Relaxed surfaces of Tb4RuGa12 (Im-3m)

Miller indices refer to the conventional cell with roughly a = 8.6 Å. A slab's termination, or an adsorbate's site, needn't be the most stable one. Unless it was free, the lattice is the bulk crystal's, which may come from another functional.

A (111) slab with N added as an adsorbate (Ga72NRu6Tb24), relaxed in RPBE with the first 67 atoms held:
103
Lattice="12.3549 0 0 0 21.3994 0 0 0 22.9458" pbc="T T F"
Ru 0 0.056 7.245
Ga 0 9.395 7.406
Ga 4.27 16.746 7.41
Ga 8.085 16.746 7.41
Ga 2.07 1.208 7.529
Ga 10.284 1.208 7.529
Ga 1.86 6.056 7.536
Ga 10.495 6.056 7.536
Ga 4.735 6.286 7.517
Ga 7.62 6.286 7.517
Ga 1.665 11.665 7.544
Ga 10.69 11.665 7.544
Ga 3.066 14.086 7.532
Ga 9.289 14.086 7.532
Ga 6.177 19.916 7.53
Ga 0 19.097 7.619
Ga 4.692 0.924 7.661
Ga 7.663 0.924 7.661
Ga 3.145 3.627 7.728
Ga 9.21 3.627 7.728
Tb 3.036 8.888 7.743
Tb 9.319 8.888 7.743
Tb 6.177 14.299 7.732
Ga 1.463 16.875 7.685
Ga 10.892 16.875 7.685
Tb 3.039 19.642 7.738
Tb 9.316 19.642 7.738
Tb 0 3.532 7.758
Ga 6.177 8.761 7.782
Ga 4.512 11.647 7.767
Ga 7.843 11.647 7.767
Tb 6.177 3.619 8.048
Tb 0 14.19 8.003
Ru 0 7.248 8.761
Ru 6.177 17.715 8.752
Ga 4.371 2.556 10.145
Ga 7.984 2.556 10.145
Ga 6.177 5.769 10.061
Ga 1.837 13.164 10.066
Ga 10.518 13.164 10.066
Ga 0 16.263 10.145
Tb 0 0 10.223
Ga 3.162 0 10.223
Tb 6.177 0 10.223
Ga 9.193 0 10.223
Ga 4.623 8.072 10.242
Ga 7.732 8.072 10.242
Tb 0 10.7 10.223
Ga 3.095 10.7 10.223
Tb 6.177 10.7 10.223
Ga 9.26 10.7 10.223
Ga 4.623 13.327 10.203
Ga 7.732 13.327 10.203
Tb 3.129 15.968 10.161
Tb 9.226 15.968 10.161
Ga 1.559 18.603 10.188
Ga 10.796 18.603 10.188
Ga 1.559 2.796 10.258
Ga 10.796 2.796 10.258
Ga 0 5.136 10.301
Tb 3.129 5.431 10.285
Tb 9.226 5.431 10.285
Ga 4.371 18.844 10.301
Ga 7.984 18.844 10.301
Ga 1.837 8.235 10.38
Ga 10.518 8.235 10.38
Ga 6.177 15.63 10.385
Ru 6.186 3.67 11.653
Ru 0.001 14.153 11.69
Tb 12.304 7.212 12.437
Tb 6.174 17.782 12.396
Ga 7.873 9.791 12.648
Ga 4.475 9.878 12.575
Tb 3.026 1.748 12.69
Tb 9.31 1.75 12.702
Ga 1.406 4.517 12.743
Ga 10.877 4.504 12.747
Tb 3.015 12.531 12.697
Tb 9.322 12.527 12.704
Ga 6.165 12.622 12.667
Ga 3.148 17.756 12.731
Ga 9.211 17.778 12.708
Tb 12.354 17.868 12.693
Ga 12.338 2.281 12.811
Tb 6.103 7.087 12.776
Ga 4.699 20.479 12.791
Ga 7.669 20.467 12.789
Ga 6.185 1.487 12.911
Ga 9.257 7.323 12.903
Ga 1.703 9.716 12.878
Ga 10.666 9.746 12.905
Ga 4.731 15.122 12.946
Ga 7.606 15.112 12.931
Ga 1.854 15.354 12.916
Ga 10.496 15.351 12.917
Ga 10.289 20.192 12.928
Ga 8.051 4.648 13.038
Ga 12.345 12.003 13.048
Ga 2.087 20.172 12.955
Ga 4.313 4.492 13.202
Ru 0.014 21.328 13.204
Ga 2.655 7.119 13.416
N 4.319 6.315 13.786

A (111) slab with N added as an adsorbate (Ga72NRu6Tb24), relaxed in RPBE with the first 67 atoms held:
103
Lattice="12.3549 0 0 0 21.3994 0 0 0 22.9458" pbc="T T F"
Ru 0 0.056 7.245
Ga 0 9.395 7.406
Ga 4.27 16.746 7.41
Ga 8.085 16.746 7.41
Ga 2.07 1.208 7.529
Ga 10.284 1.208 7.529
Ga 1.86 6.056 7.536
Ga 10.495 6.056 7.536
Ga 4.735 6.286 7.517
Ga 7.62 6.286 7.517
Ga 1.665 11.665 7.544
Ga 10.69 11.665 7.544
Ga 3.066 14.086 7.532
Ga 9.289 14.086 7.532
Ga 6.177 19.916 7.53
Ga 0 19.097 7.619
Ga 4.692 0.924 7.661
Ga 7.663 0.924 7.661
Ga 3.145 3.627 7.728
Ga 9.21 3.627 7.728
Tb 3.036 8.888 7.743
Tb 9.319 8.888 7.743
Tb 6.177 14.299 7.732
Ga 1.463 16.875 7.685
Ga 10.892 16.875 7.685
Tb 3.039 19.642 7.738
Tb 9.316 19.642 7.738
Tb 0 3.532 7.758
Ga 6.177 8.761 7.782
Ga 4.512 11.647 7.767
Ga 7.843 11.647 7.767
Tb 6.177 3.619 8.048
Tb 0 14.19 8.003
Ru 0 7.248 8.761
Ru 6.177 17.715 8.752
Ga 4.371 2.556 10.145
Ga 7.984 2.556 10.145
Ga 6.177 5.769 10.061
Ga 1.837 13.164 10.066
Ga 10.518 13.164 10.066
Ga 0 16.263 10.145
Tb 0 0 10.223
Ga 3.162 0 10.223
Tb 6.177 0 10.223
Ga 9.193 0 10.223
Ga 4.623 8.072 10.242
Ga 7.732 8.072 10.242
Tb 0 10.7 10.223
Ga 3.095 10.7 10.223
Tb 6.177 10.7 10.223
Ga 9.26 10.7 10.223
Ga 4.623 13.327 10.203
Ga 7.732 13.327 10.203
Tb 3.129 15.968 10.161
Tb 9.226 15.968 10.161
Ga 1.559 18.603 10.188
Ga 10.796 18.603 10.188
Ga 1.559 2.796 10.258
Ga 10.796 2.796 10.258
Ga 0 5.136 10.301
Tb 3.129 5.431 10.285
Tb 9.226 5.431 10.285
Ga 4.371 18.844 10.301
Ga 7.984 18.844 10.301
Ga 1.837 8.235 10.38
Ga 10.518 8.235 10.38
Ga 6.177 15.63 10.385
Ru 6.18 3.677 11.699
Ru 12.35 14.138 11.684
Tb 0.008 7.211 12.441
Tb 6.196 17.76 12.398
Ga 2.098 20.196 12.546
Ga 10.286 20.331 12.5
Tb 2.958 1.721 12.696
Tb 9.296 1.788 12.721
Ga 1.444 4.454 12.721
Tb 6.176 7.108 12.716
Ga 4.519 9.76 12.692
Ga 7.843 9.758 12.681
Tb 3.034 12.52 12.703
Tb 9.322 12.523 12.703
Ga 6.183 12.617 12.657
Ga 3.232 17.754 12.743
Ga 9.189 17.852 12.726
Ga 10.889 4.53 12.751
Tb 0.034 17.987 12.837
Ga 4.698 20.409 12.815
Ga 6.125 1.479 12.917
Ga 3.069 7.319 12.932
Ga 9.299 7.313 12.926
Ga 1.668 9.743 12.895
Ga 10.687 9.739 12.91
Ga 4.746 15.098 12.923
Ga 7.613 15.101 12.929
Ga 1.834 15.366 12.899
Ga 10.515 15.381 12.902
Ga 7.657 20.399 12.87
Ga 4.254 4.634 13.011
Ga 8.08 4.674 13.017
Ga 12.352 11.997 13.029
Ga 12.296 2.308 13.113
Ru 12.328 21.242 13.41
N 0.713 19.757 14.113
